Relaxed structures: amorphous Si70Y18Ca12 oxynitride with 47% N

A learned potential made each cell by melting and quenching, and DFT then relaxed it at 0 K.

A cell of the glass, with its volume free (Ca5N27O31Si28Y7), relaxed in r2SCAN+rVV10:
98
Lattice="10.6954 0 0 0 10.6954 0 0 0 10.6954" pbc="T T T"
O 10.306 3.426 0.101
Si 6.271 4.892 0.193
Si 9.298 0.126 0.463
N 1.365 1.527 0.565
O 10.291 9.48 0.629
O 1.314 5.574 0.94
Si 5.421 7.709 0.892
N 7.082 8.072 1.012
O 3.956 1.243 1.104
Si 4.902 2.645 1.146
N 7.5 4.17 1.068
N 5.28 5.986 1.139
Si 10.446 5.792 1.277
N 2.139 8.539 1.437
N 8.992 1.061 1.782
Si 0.476 8.748 1.838
O 6.161 1.919 1.851
O 10.432 7.26 2.106
O 4.228 3.731 2.2
O 4.745 8.535 2.205
Y 0.148 2.446 2.361
N 10.041 4.645 2.426
Si 8.353 4.382 2.468
Si 4.506 5.337 2.456
Si 7.644 1.701 2.571
Si 3.211 8.177 2.746
Ca 8.41 8.453 3.107
N 3.305 6.449 3.187
O 10.674 9.444 3.188
O 7.955 5.792 3.29
Y 4.555 0.161 3.408
O 6.967 0.453 3.464
N 8.18 3.016 3.523
O 1.739 3.484 3.595
Y 1.154 5.553 3.665
N 5.347 5.333 3.971
N 3.032 9.255 4.034
O 0.852 1.302 4.385
Si 6.849 5.916 4.441
O 6.783 7.553 4.506
N 3.679 1.697 4.713
Si 2.108 2.348 4.74
Si 4.029 6.134 4.832
O 8.617 10.044 5.036
Si 7.247 0.206 5.085
N 1.508 7.317 5.186
O 5.883 9.857 5.154
Y 5.232 3.299 5.348
O 10.26 5.521 5.298
Y 0.2 10.023 5.27
Si 2.782 8.408 5.501
Y 8.858 3.804 5.638
N 3.437 4.863 5.68
O 7.092 5.054 5.785
N 4.379 7.561 5.776
Si 5.972 8.324 5.753
N 6.9 1.624 5.91
Si 0.296 6.688 6.22
N 1.722 3.011 6.343
O 2.338 9.353 6.72
N 10.035 7.971 6.789
O 9.688 2.448 6.993
Si 2.447 4.498 6.966
N 6.893 8.061 7.091
O 0.843 0.589 7.224
Ca 3.352 0.647 7.206
O 1.224 5.669 7.242
Si 0.546 2.174 7.256
Si 6.164 1.466 7.463
Si 8.501 8.399 7.461
N 5.129 2.827 7.574
O 8.816 10.061 7.689
O 5.407 0.1 7.752
Ca 5.133 6.763 8.326
O 9.399 5.196 8.366
O 7.453 1.63 8.54
N 3.142 4.537 8.544
Ca 0.645 9.364 8.51
O 0.883 2.825 8.742
Si 8.468 0.412 8.857
Si 4.224 3.264 8.947
N 8.552 7.852 9.137
O 3.368 1.835 9.341
Si 8.512 6.141 9.343
Y 1.057 5.354 9.46
N 6.918 5.585 9.488
O 1.742 7.666 9.541
Ca 8.369 3.404 9.631
N 9.854 0.966 9.712
O 2.624 10.134 10.001
Si 0.322 2.165 10.12
N 4.43 8.05 10.265
Si 7.729 8.659 10.346
N 7.893 10.297 10.259
N 5.178 3.514 10.404
Si 2.82 8.488 10.459
Si 2.798 0.97 10.621
O 9.565 6.067 10.663

A cell of the glass, with its volume free (Ca5N28O31Si28Y8), relaxed in r2SCAN+rVV10:
100
Lattice="10.8028 0 0 0 10.8028 0 0 0 10.8028" pbc="T T T"
Si 0.253 7.151 0.015
N 4.521 8.42 0.097
Ca 2.921 1.344 0.21
O 7.595 3.887 0.166
Si 4.508 6.765 0.166
Si 9.709 1.025 0.295
O 0.377 5.56 0.277
Y 2.196 4.647 1.001
O 6 6.226 0.956
Si 1.236 9.786 0.978
Ca 7.8 7.911 1.082
N 9.641 2.521 1.263
N 0.779 8.144 1.318
N 6.546 10.29 1.282
N 10.616 10.772 1.298
Si 5.418 2.26 1.48
Si 8.077 3.21 1.546
O 4.862 3.87 1.592
O 3.734 6.267 1.619
N 1.674 2.677 1.832
O 2.508 10.253 1.868
Si 5.102 5.426 2.111
O 4.249 1.431 2.251
N 6.93 2.129 2.276
Si 0.115 2.78 2.406
Y 4.587 9.72 2.381
Si 7.059 0.387 2.719
O 8.088 4.472 2.664
N 9.376 7.024 2.706
Si 0.035 7.878 2.87
Si 10.194 0.018 3.006
N 10.691 4.383 3.192
Si 9.258 5.449 3.347
N 8.555 10.709 3.29
O 2.595 4.769 3.439
O 10.703 1.548 3.564
O 5.375 5.572 3.644
Y 2.963 2.498 3.687
N 0.057 9.398 3.73
O 1.051 6.867 3.824
O 5.888 10.766 3.764
Si 1.138 5.191 4.071
O 6.663 8.039 4.233
Y 6.794 4.42 4.926
Y 8.442 9.106 4.877
N 8.844 5.415 4.997
O 4.475 3.539 5.155
N 3.93 8.149 5.266
O 8.101 2.646 5.413
O 1.872 1.851 5.498
Y 3.6 5.797 5.486
Si 5.658 7.906 5.48
Y 1.292 8.658 5.592
Ca 10.344 3.045 5.732
N 1.268 4.769 5.683
O 10.035 7.815 5.786
O 2.922 10.38 6.13
N 5.709 6.337 6.31
Si 9.299 6.405 6.256
Si 4.052 9.256 6.627
N 5.752 9.401 6.563
Si 2.627 1.107 6.685
Si 4.72 3.102 6.709
O 1.984 6.935 6.805
O 4.137 1.623 7
Si 7.681 2.509 6.977
O 8.006 7.101 7.022
Si 1.002 5.647 7.131
O 8.304 9.573 7.097
N 6.265 3.409 7.164
O 3.824 4.199 7.565
N 10.211 5.885 7.551
Si 6.89 10.204 7.627
N 7.471 0.994 7.704
Si 6.646 6.51 7.732
N 0.855 9.522 7.802
N 9.015 2.918 8.011
O 1.828 1.214 8.088
Ca 9.675 8.284 8.249
N 3.637 8.903 8.288
O 1.58 4.906 8.472
O 7.199 5.378 8.732
Si 0.85 0.108 8.819
Si 8.762 1.428 8.81
O 6.037 7.585 8.793
Si 2.017 8.833 8.922
Si 3.059 4.57 8.986
N 6.168 10.103 9.236
Si 5.057 8.793 9.337
N 10.328 0.908 9.447
Ca 9.357 4.777 9.452
Y 5.921 3.881 9.602
O 1.343 7.503 9.597
N 4.068 5.611 9.842
O 2.896 3.347 10.033
N 1.718 10.121 10.13
N 8.133 0.971 10.383
O 9.521 7.492 10.363
Si 6.526 0.368 10.591
N 5.432 1.745 10.662

A cell of the glass, with its volume free (Ca5N27O31Si28Y7), relaxed in r2SCAN+rVV10:
98
Lattice="10.7887 0 0 0 10.7887 0 0 0 10.7887" pbc="T T T"
Ca 5.012 0.039 0.115
N 3.672 6.298 0.236
Si 1.842 1.956 0.433
N 0.879 5.337 0.438
Si 7.766 3.405 0.638
O 1.736 8.103 0.842
O 10.264 9.196 0.836
Y 4.409 4.236 0.88
Si 3.311 7.829 0.935
Si 8.064 0.427 0.982
O 7.268 1.88 1.017
O 9.365 3.78 0.976
N 6.72 4.587 1.149
O 8.82 6.582 1.157
N 1.426 0.511 1.324
N 7.14 9.857 1.261
O 2.599 2.966 1.532
Si 7.447 5.966 1.818
Y 0.068 7.158 1.83
Si 10.773 10.405 1.775
N 6.23 7.237 1.897
N 9.439 0.675 2.006
Ca 0.547 3.847 2.462
N 3.749 7.967 2.588
Si 6.834 8.822 2.557
O 4.193 5.258 2.779
Si 1.888 0.464 3.032
Si 4.888 6.708 2.972
O 3.421 10.719 3.103
N 0.741 9.892 3.325
O 7.831 5.731 3.393
O 5.66 9.636 3.454
Si 9.092 1.337 3.573
O 0.362 6.03 3.642
Si 4.064 9.309 3.592
N 7.918 8.44 3.835
N 7.492 1.287 3.91
N 1.562 1.84 3.899
O 9.919 2.733 3.916
Ca 3.334 3.489 4.021
O 5.237 2.802 4.141
Si 7.363 6.916 4.44
N 5.565 6.901 4.53
O 9.678 0.248 4.715
Si 6.603 2.398 4.786
O 1.257 4.058 4.879
Si 0.461 2.563 4.962
Si 0.229 10.097 4.966
O 7.588 3.667 5.094
Si 0.625 5.565 5.17
N 3.722 8.895 5.21
Y 7.425 10.262 5.249
N 7.885 6.36 5.945
Si 4.917 7.766 5.872
N 1.588 10.73 5.884
Si 8.346 4.752 5.996
O 10.026 5.018 5.958
O 10.315 9.1 6.104
O 6.241 1.459 6.195
N 1.474 6.462 6.278
O 6.165 8.735 6.35
Si 2.989 9.886 6.382
N 10.725 2.139 6.497
O 4.048 0.164 7.002
Si 1.042 1.031 7.148
N 4.3 6.982 7.261
Si 2.602 7.117 7.395
Si 5.231 1.221 7.494
O 8.092 4.034 7.451
Y 7.712 7.803 7.545
O 2.438 8.833 7.542
N 8.328 10.275 7.509
Si 9.945 9.736 7.637
O 2.117 2.002 7.867
O 4.521 2.621 7.946
Y 10.707 6.271 7.961
N 0.213 0.077 8.316
O 9.856 8.301 8.521
Y 9.636 2.139 8.595
N 6.007 0.681 8.859
Si 3.175 2.712 8.87
Si 8.101 4.748 8.946
N 1.874 6.723 8.915
Si 7.316 10.488 8.879
N 7.326 6.222 9.107
N 9.832 4.584 9.161
O 6.757 8.959 9.287
Y 5.177 7.167 9.433
N 3.093 4.189 9.622
Ca 1.498 9.225 9.707
O 7.695 3.338 9.77
O 8.419 0.248 10.097
O 3.159 1.571 10.185
Si 2.294 5.603 10.159
N 0.499 2.587 10.393
Si 10.609 4.142 10.594
Ca 8.424 8.292 10.645
O 3.998 8.874 10.631

A cell of the glass, with its volume free (Ca5N29O32Si30Y7), relaxed in r2SCAN+rVV10:
103
Lattice="10.8577 0 0 0 10.8577 0 0 0 10.8577" pbc="T T T"
O 0.427 3.517 0.102
O 2.584 6.156 0.069
Y 7.527 10.084 0.232
Si 1.527 10.321 0.169
Si 5.788 7.238 0.29
N 4.687 2.639 0.375
Si 4.532 9.97 0.538
O 3.105 10.762 0.451
N 4.348 8.279 0.551
O 9.637 5.835 0.697
Si 2.74 7.639 0.838
N 7.207 1.818 1.149
Ca 7.067 4.62 1.095
Ca 2.06 2.473 1.206
Si 10.114 0.714 1.453
Si 5.47 1.661 1.461
N 0.823 0.151 1.553
N 6.009 6.528 1.866
O 9.035 10.414 1.936
N 5.449 10.702 1.854
O 2.592 4.507 2.006
N 10.101 8.057 2.155
Si 9.803 6.421 2.287
N 2.243 7.367 2.389
N 9.657 1.946 2.616
Si 7.913 2.111 2.708
O 0.211 5.511 2.717
Si 1.811 5.762 2.709
N 7.34 8.814 2.747
O 4.934 2.182 2.922
Si 9.048 9.086 2.931
N 8.388 6.114 3.215
Si 6.92 7.134 3.161
N 7.388 3.569 3.284
Y 4.309 4.306 3.34
Si 6.413 10.205 3.257
Ca 1.154 9.177 3.436
O 7.308 0.796 3.611
O 1.073 2.529 4.144
Si 10.325 2.534 4.083
Si 8.286 4.661 4.241
O 2.342 5.411 4.224
O 9.79 4.006 4.454
O 9.443 9.494 4.47
N 6.292 7.18 4.83
N 6.051 10.036 4.898
O 3.398 2.796 4.964
Y 5.157 1.621 5.082
O 5.279 4.563 5.147
O 9.822 1.593 5.383
Si 1.92 2.818 5.595
O 1.467 9.833 5.595
Si 1.683 5.717 5.705
O 0.307 6.555 5.7
N 7.813 5.042 5.797
Si 6.277 5.659 5.786
Si 6.138 8.598 5.822
Y 8.177 10.844 5.884
O 3.81 0.388 6.237
O 2.899 6.654 6.242
N 1.502 4.218 6.453
Ca 10.577 8.54 6.477
O 4.659 8.493 6.593
N 1.441 1.502 6.696
Si 2.278 10.763 6.655
O 6.692 1.553 6.762
Si 10.568 1.557 6.926
Ca 9.691 5.16 7.063
Si 4.084 7.084 7.197
N 7.132 9.082 7.22
N 5.498 6.093 7.305
N 9.821 0.199 7.584
O 10.211 2.888 7.763
Y 4.879 10.336 7.998
N 2.699 9.899 8.103
Si 6.448 2.255 8.196
O 8.836 7.113 8.241
O 6.572 3.857 8.35
O 0.745 7.938 8.33
O 4.875 1.89 8.534
Si 5.502 5.034 8.632
Y 1.257 3.561 8.67
N 3.403 7.263 8.746
Si 7.836 8.331 8.685
Si 2.153 8.506 8.878
N 3.831 4.345 8.957
O 7.363 1.522 9.302
O 10.648 5.283 9.283
Si 9.938 10.783 9.267
N 9.016 9.385 9.522
Si 4.001 2.732 9.72
O 0.668 10.749 9.7
O 2.5 2.177 9.766
Si 3.655 5.891 9.781
Y 10.303 7.463 10
O 5.449 10.449 10.139
N 5.353 5.84 10.175
N 6.959 8.049 10.198
N 8.562 3.743 10.467
Si 8.214 2.155 10.577
Si 10.042 4.472 10.605
N 9.424 0.947 10.69
N 1.723 8.626 10.656

A cell of the glass, with its volume free (Ca4N28O32Si29Y8), relaxed in r2SCAN+rVV10:
101
Lattice="10.9267 0 0 0 10.9267 0 0 0 10.9267" pbc="T T T"
O 5.824 5.429 0.106
Si 6.514 8.893 0.079
Si 1.798 5.471 0.174
O 10.433 0.006 0.256
Si 6.602 0.357 0.35
O 2.978 9.943 0.469
O 5.13 0.995 0.578
O 7.608 1.658 0.609
N 5.355 7.949 0.851
O 10.181 8.474 0.911
O 9.772 5.845 1.014
N 1.373 6.898 0.994
N 4.354 3.592 1.072
N 1.738 4.238 1.349
N 7.231 9.955 1.266
Si 4.328 1.994 1.527
Si 5.564 6.383 1.487
N 2.674 1.499 1.591
Si 10.766 7.124 1.605
Si 10.58 9.913 1.6
Y 3.209 8.06 1.698
Si 2.515 10.765 1.788
Si 3.339 4.537 2.093
Si 1.666 2.748 2.197
N 4.042 6.009 2.221
N 1.156 10.01 2.383
Si 7.958 10.013 2.781
N 6.662 6.368 2.934
N 9.594 10.112 2.925
O 3.655 10.32 2.935
O 4.994 1.856 2.993
N 0.412 2.061 3.012
Y 8.803 5.443 3.054
O 8.706 3.166 3.16
O 10.278 7.007 3.166
O 2.826 3.523 3.321
N 7.376 0.453 3.627
Si 10.251 2.828 3.988
Si 7.959 1.952 4.101
Si 6.143 7.605 4.068
N 4.329 8.135 4.091
N 7.261 8.917 4.09
Y 0.242 0.015 4.377
Si 3.999 9.809 4.432
Si 5.25 1.598 4.545
N 10.829 4.213 4.743
N 9.438 1.664 4.964
N 6.617 2.537 4.979
Si 6.9 10.38 4.951
N 5.257 10.816 5.076
O 3.852 5.279 5.239
O 3.84 2.003 5.33
Si 4.149 6.879 5.342
Y 2.111 3.75 5.377
Y 6.282 4.765 5.405
O 8.521 5.361 5.369
N 5.844 6.975 5.675
Ca 9.285 7.777 5.688
N 2.795 10.141 5.665
O 1.44 1.553 5.835
Si 9.953 4.798 6.097
Si 2.88 0.924 6.24
O 10.501 9.672 6.197
O 2.973 7.408 6.382
O 7.5 10.601 6.444
O 10.755 6.065 6.72
Y 8.684 1.507 7.044
Si 2.896 8.973 7.013
O 9.735 3.579 7.221
O 6.278 4.7 7.535
O 2.249 3.68 7.636
O 8.076 7.668 7.601
O 6.559 1.974 7.739
O 4.354 9.063 7.746
Si 0.079 9.769 7.748
N 3.53 1.12 7.797
Y 5.63 10.858 7.884
N 1.568 8.989 8.036
Ca 6.019 7.007 8.108
Ca 1.571 6.428 8.183
N 0.064 0.485 8.403
Si 6.168 3.371 8.47
Si 3.218 2.663 8.576
Y 0.314 2.885 8.872
N 9.74 9.283 8.962
Si 8.746 7.859 9.055
N 4.642 3.394 9.205
O 8.827 1.24 9.411
O 9.423 6.397 9.434
Ca 2.293 10.863 9.559
Si 9.913 10.87 9.641
O 7.254 3.473 9.656
O 2.163 2.25 9.751
O 0.59 5.156 9.922
N 6.303 10.267 9.918
N 3.178 5.543 10.146
O 7.504 7.89 10.132
Si 8.339 2.548 10.394
Si 9.915 5.204 10.425
N 9.665 3.547 10.496
Si 4.475 4.528 10.55

A cell of the glass, with its volume free (Ca5N27O31Si28Y7), relaxed in r2SCAN+rVV10:
98
Lattice="10.925 0 0 0 10.925 0 0 0 10.925" pbc="T T T"
O 6.218 5.792 0.182
Si 9.706 6.371 0.205
Si 2.327 0.68 0.629
Si 4.276 9.046 0.584
N 0.688 3.245 0.651
Ca 7.907 10.777 0.653
Si 10.579 1.883 0.804
O 0.317 5.942 0.775
Si 1.921 8.668 0.869
N 2.969 10.089 0.863
O 7.44 3.662 1.027
N 0.671 0.515 1.052
O 4.817 3.623 1.063
N 3.333 7.647 1.145
Si 6.06 4.614 1.26
O 5.646 9.612 1.313
O 9.558 9.615 1.308
O 8.712 6.785 1.353
O 3.141 1.797 1.487
Si 0.041 10.106 1.936
N 9.392 1.921 2.163
N 0.948 8.692 2.241
Si 8.068 3 2.417
O 5.84 5.37 2.67
Ca 0.375 4.521 2.952
Si 5.858 9.551 2.964
Y 4.573 2.003 3.115
Y 9.092 8.194 3.055
O 7.434 9.656 3.114
O 6.736 2.449 3.16
O 8.729 4.273 3.189
O 5.293 8.049 3.415
Y 2.597 7.678 3.498
N 10.621 10.64 3.514
O 4.878 10.638 3.65
Si 9.994 1.324 3.681
O 0.593 2.109 3.842
Si 5.81 6.508 3.828
O 10.043 6.315 3.869
O 2.048 5.619 4.048
Si 8.745 5.478 4.333
N 7.365 6.523 4.484
N 3.777 3.502 4.725
O 4.388 6.246 4.673
N 8.9 1.614 4.902
Si 3.225 5.057 5.048
Si 0.254 10.004 4.987
N 1.565 8.915 5.249
O 9.822 9.102 5.347
Si 1.12 1.835 5.423
Ca 7.055 2.877 5.479
O 5.254 1.551 5.726
N 8.852 4.655 5.809
N 2.612 1.308 5.97
Si 3.895 2.397 6.039
O 0.591 3.293 5.956
Ca 4.296 10.409 5.98
N 0.145 0.515 6.057
Si 9.443 1.151 6.435
Si 10.109 3.86 6.633
O 5.621 4.84 6.626
N 2.856 5.22 6.779
Y 7.426 6.103 6.827
Si 9.479 9.241 6.941
Si 1.583 8.616 6.961
N 8.639 10.746 7.209
N 8.578 7.946 7.374
N 9.439 2.527 7.469
O 10.834 5.03 7.513
O 2.855 9.454 7.506
O 4.012 2.991 7.612
Si 4.321 4.625 7.568
O 5.946 9.912 7.745
Si 1.447 5.448 7.833
N 0.088 9.263 7.806
N 1.386 7.161 7.95
Ca 1.609 0.334 8.153
Si 7.351 10.743 8.319
O 7.254 4.743 8.817
N 6.636 7.218 8.891
O 7.035 1.222 9.023
Si 8.259 7.973 9.015
Si 0.266 8.06 9.076
Si 5.955 8.825 9.064
N 4.523 5.204 9.153
Y 8.36 2.954 9.393
N 1.67 4.864 9.487
Si 6.12 5.685 9.498
N 7.538 9.492 9.562
Y 3.079 7.007 9.781
N 9.702 7.454 9.784
N 4.575 8.728 9.902
O 2.473 1.282 10.011
O 9.697 4.827 10.315
N 1.324 8.419 10.276
Y 3.189 3.271 10.521
O 9.503 1.557 10.56
Si 0.425 4.604 10.644
